Relaxed structures from a DFT study of Y in place of Hf paired with a vacancy of O at the 180° domain wall on (010) in polar orthorhombic (Pca21) HfO2

They can include metastable forms and reference structures, such as a clean host or a free molecule. Learned potentials proposed many of the starting structures, and made any amorphous part.

The defect with the wall at one place (Hf55O111Y, charge +1), relaxed in r2SCAN+rVV10:
167
Lattice="5.0433 5.2312 0 -5.0433 5.2312 0 -0.0003 0.0004 35.0607" pbc="T T T"
O 1.188 1.248 0.23
O 1.188 6.479 0.23
O -1.335 6.599 0.232
O 3.708 6.599 0.232
Hf -0.037 2.793 1.147
Hf -2.559 5.048 1.144
Hf 2.485 5.048 1.144
Hf -0.037 8.024 1.147
O 1.835 3.276 2.105
O -0.688 4.559 2.106
O 4.355 4.559 2.106
O 1.836 8.507 2.105
O -0.675 1.944 2.884
O -3.199 5.886 2.883
O 1.845 5.886 2.883
O -0.675 7.175 2.884
Hf -0.023 0.167 3.824
Hf -0.023 5.398 3.824
Hf -2.545 7.659 3.822
Hf 2.498 7.659 3.822
O -1.295 3.842 4.784
O -3.817 3.978 4.784
O 1.225 3.978 4.785
O -1.295 9.073 4.784
O 1.236 1.367 5.209
O -1.287 6.45 5.209
O 3.756 6.452 5.21
O 1.236 6.598 5.21
Hf -0.033 2.771 6.138
Hf -2.555 5.041 6.134
Hf 2.489 5.042 6.137
Hf -0.034 8.002 6.138
O 1.806 3.283 7.13
O -0.721 4.523 7.132
O 4.327 4.525 7.131
O 1.805 8.515 7.131
O -0.702 1.919 7.872
O -3.231 5.888 7.867
O 1.817 5.886 7.869
O -0.706 7.146 7.867
Hf -0.027 0.151 8.814
Hf -0.031 5.379 8.816
Hf -2.554 7.642 8.811
Hf 2.493 7.652 8.814
O -1.305 3.822 9.804
O -3.822 3.977 9.796
O 1.216 3.963 9.794
O -1.302 9.052 9.79
O 1.239 1.356 10.224
O -1.288 6.427 10.203
O 3.759 6.431 10.213
O 1.237 6.588 10.208
Hf -0.038 2.752 11.142
Hf -2.559 5.034 11.149
Hf 2.49 5.02 11.115
Hf -0.037 7.987 11.126
O 1.799 3.274 12.149
O -0.729 4.503 12.144
O 4.314 4.508 12.145
O 1.797 8.503 12.135
O -0.727 7.134 12.839
O -0.686 1.896 12.889
O -3.234 5.866 12.923
O 1.81 5.874 12.851
Hf -0.045 0.11 13.83
Hf 0.002 5.388 13.785
Hf -2.56 7.636 13.826
Hf 2.482 7.606 13.796
O -1.317 3.8 14.784
O 1.21 3.954 14.821
O -1.301 9.014 14.811
O 1.221 9.152 14.805
O -1.263 6.417 15.151
O 3.733 6.368 15.192
O 1.225 6.628 15.201
O -3.79 6.519 15.364
Hf -2.461 4.962 16.008
Hf -0.065 2.732 16.187
Hf 2.418 5.032 16.188
Hf -0.086 7.999 16.183
O 4.013 4.328 17.236
O -0.798 4.488 17.164
O 1.627 3.236 17.267
O -3.466 3.699 17.362
O -0.882 1.883 17.776
O 1.655 6.082 17.785
O -1.01 6.986 17.761
Y -0.033 0.108 18.87
Hf -0.028 5.424 18.882
Hf 2.518 7.73 18.927
Hf -2.426 7.907 18.959
O -1.184 3.867 19.814
O 1.322 4.151 19.873
O 1.341 1.493 20.016
O -3.676 4.035 19.963
O -1.214 9.078 19.989
O -1.225 6.504 20.247
O 1.256 6.677 20.222
O -1.286 1.335 20.317
Hf 0.055 2.811 21.23
Hf -2.446 5.097 21.257
Hf 2.555 5.141 21.294
Hf 0.082 8.05 21.32
O -3.139 3.326 22.246
O 1.887 3.313 22.175
O -0.626 4.579 22.177
O 4.401 4.603 22.225
O -3.219 5.968 22.897
O -0.656 1.987 22.957
O 1.828 5.954 22.966
O -0.679 7.189 22.968
Hf -0.01 0.218 23.947
Hf -2.539 7.706 23.933
Hf -0.017 5.435 23.953
Hf 2.523 7.704 23.969
O 1.205 3.892 24.841
O 3.725 4.013 24.847
O -1.314 4.017 24.851
O 1.207 9.126 24.852
O 1.244 1.396 25.29
O -1.293 6.508 25.299
O 3.761 6.507 25.308
O 1.231 6.62 25.308
Hf -0.058 2.822 26.247
Hf -2.588 5.077 26.247
Hf 2.458 5.072 26.244
Hf -0.068 8.054 26.242
O -1.941 3.297 27.176
O 3.097 3.297 27.179
O 0.58 4.591 27.179
O 0.578 9.825 27.18
O 0.578 1.963 27.954
O -1.945 5.92 27.96
O 3.097 5.92 27.957
O 0.571 7.199 27.957
Hf -0.084 0.193 28.925
Hf -0.083 5.425 28.924
Hf -2.603 7.689 28.924
Hf 2.437 7.689 28.92
O 1.174 3.871 29.851
O -1.346 4.005 29.851
O 3.697 4.005 29.852
O 1.175 9.103 29.852
O 1.181 1.258 30.286
O 1.181 6.489 30.286
O -1.341 6.617 30.288
O 3.701 6.618 30.286
Hf -0.09 2.805 31.234
Hf -2.611 5.064 31.232
Hf 2.431 5.065 31.232
Hf -0.089 8.036 31.235
O -1.962 3.288 32.179
O 3.081 3.288 32.179
O 0.561 4.577 32.18
O 0.562 9.808 32.18
O 0.565 1.959 32.961
O -1.955 5.901 32.961
O 3.089 5.901 32.96
O 0.565 7.19 32.961
Hf -0.082 0.185 33.913
Hf -0.082 5.416 33.913
Hf -2.603 7.67 33.91
Hf 2.44 7.67 33.91
O -1.306 3.865 34.832
O -3.829 3.983 34.834
O 1.214 3.983 34.834
O -1.306 9.096 34.832
